Relaxed surfaces of PbCs2Hf2O6 (I4/mmm)

Miller indices refer to the conventional cell with roughly a = 4.1 Å, c = 24.6 Å. A slab's termination, or an adsorbate's site, needn't be the most stable one. Unless it was free, the lattice is the bulk crystal's, which may come from another functional.

A (001) slab (2 Cs, 2 Hf, 6 O and 1 Pb atoms), relaxed in r2SCAN:
11
Lattice="4.0698 0 0 0 4.0698 0 0 0 25.914" pbc="T T F"
Cs 0 0 8.175
O 2.035 2.035 8.866
Hf 2.035 2.035 10.744
O 2.035 0 11.265
O 0 2.035 11.265
Pb 0 0 12.957
O 2.035 0 14.649
O 0 2.035 14.649
Hf 2.035 2.035 15.17
O 2.035 2.035 17.048
Cs 0 0 17.739

A (211) slab (24 Cs, 24 Hf, 72 O and 12 Pb atoms), relaxed in r2SCAN with the first 50 atoms held:
132
Lattice="12.6121 0 0 -3.9398 17.769 0 0 0 27.2705" pbc="T T F"
O 1.323 3.09 11.695
O -0.647 11.974 11.695
Pb -1.313 7.166 11.82
Pb -3.283 16.05 11.82
O 10.633 2.358 11.945
O 8.663 11.242 11.945
Cs 6.658 6.137 12.172
Cs 4.688 15.021 12.172
O 3.335 5.4 12.425
O 1.365 14.285 12.425
O 1.979 0.439 12.602
Hf 1.504 4.994 12.564
O 0.009 9.323 12.602
Hf -0.466 13.879 12.564
Hf 9.795 4.036 12.892
O 9.32 8.591 12.853
Hf 7.825 12.92 12.892
O 7.35 17.476 12.853
O 7.964 3.63 13.031
O 5.994 12.515 13.031
Cs 4.641 2.893 13.283
Cs 2.671 11.778 13.283
O 0.666 6.673 13.51
O -1.304 15.557 13.51
Pb 0 1.864 13.635
Pb -1.97 10.749 13.635
O 9.976 5.94 13.761
O 8.006 14.825 13.761
Cs 7.971 0.835 13.988
Cs 6.001 9.72 13.988
O 4.648 0.099 14.24
O 2.678 8.983 14.24
O 1.323 4.022 14.417
Hf 0.847 8.577 14.379
O -0.647 12.906 14.417
Hf -1.122 17.462 14.379
O 10.633 3.29 14.668
Hf 9.138 7.619 14.707
O 8.663 12.174 14.668
Hf 7.168 16.503 14.707
O 7.307 7.213 14.846
O 5.337 16.097 14.846
Cs 3.985 6.476 15.098
Cs 2.015 15.361 15.098
O 1.979 1.371 15.325
O 0.009 10.255 15.325
Pb -0.657 5.447 15.45
Pb -2.627 14.332 15.45
O 11.289 0.639 15.576
O 9.32 9.523 15.576
Cs 7.106 8.202 7.892
Cs 4.683 16.744 8.116
Pb 0.092 0.426 8.262
O 2.106 6.514 8.262
Cs 1.372 12.843 8.316
O -3.246 14.929 8.288
O 0.154 15.48 8.3
O -1.29 5.945 8.408
Cs 3.528 4.191 8.569
O 7.953 5.366 8.55
O 5.998 14.313 8.565
O 1.198 2.128 9.112
Hf 0.451 6.702 9.113
O -0.746 10.979 9.115
Hf -1.522 15.557 9.112
O 11.009 1.387 9.341
O 8.562 10.297 9.314
Hf 7.65 14.786 9.332
Hf 9.552 5.941 9.362
Pb -2.617 11.958 9.581
O -2.07 17.38 9.77
Pb -0.576 3.418 9.994
O 0.228 8.416 9.987
Cs 5.518 11.612 10.024
O 7.403 16.632 9.991
Cs 7.458 2.807 10.052
O 9.173 7.675 10.149
O 2.065 10.873 10.531
O 4.028 1.865 10.574
Hf 0.251 10.357 10.729
Hf 2.216 1.459 10.799
O 0.633 5.652 10.804
O -1.338 14.678 10.852
O 8.627 0.069 10.953
O 9.831 4.872 10.998
Cs 3.309 8.166 10.978
Cs 1.362 16.963 11.031
Hf 10.468 0.48 11.097
O 6.531 8.962 11.11
Hf 8.385 9.37 11.074
O 7.852 13.873 11.052
Hf 2.257 3.243 16.197
O 4.111 3.651 16.161
Hf 0.174 12.133 16.173
Cs 5.341 13.419 16.239
O -1.15 16.509 16.219
Cs 7.333 4.447 16.293
O 0.811 7.741 16.273
O 2.015 12.544 16.317
O 8.04 15.704 16.418
Hf 10.391 2.257 16.542
O 10.009 6.961 16.466
Hf 8.426 11.154 16.472
O 8.577 1.74 16.739
O 6.614 10.748 16.696
O 1.47 4.938 17.122
Cs 5.124 1.001 17.247
Cs 3.184 9.806 17.218
O 10.415 4.197 17.283
Pb -1.394 9.195 17.277
O -0.701 13.751 17.279
O 8.773 13.002 17.501
Pb 0.647 0.655 17.689
Hf 1.09 6.672 17.908
O -0.366 11.226 17.93
Hf -0.948 15.596 17.938
O 2.08 2.316 17.957
O 11.388 1.634 18.156
Hf 10.192 5.911 18.157
O 9.444 10.485 18.158
Hf 8.224 14.825 18.158
O 2.689 7.247 18.72
Cs 7.115 8.422 18.702
O 0.705 16.069 18.706
O -0.68 6.668 18.863
O 8.537 6.099 19.008
Pb -2.062 12.187 19.009
O 6.548 14.902 18.971
O -2.664 15.453 18.983
Cs 5.33 17.539 18.954
Cs 2.019 13.638 19.154
Cs 3.537 4.411 19.379
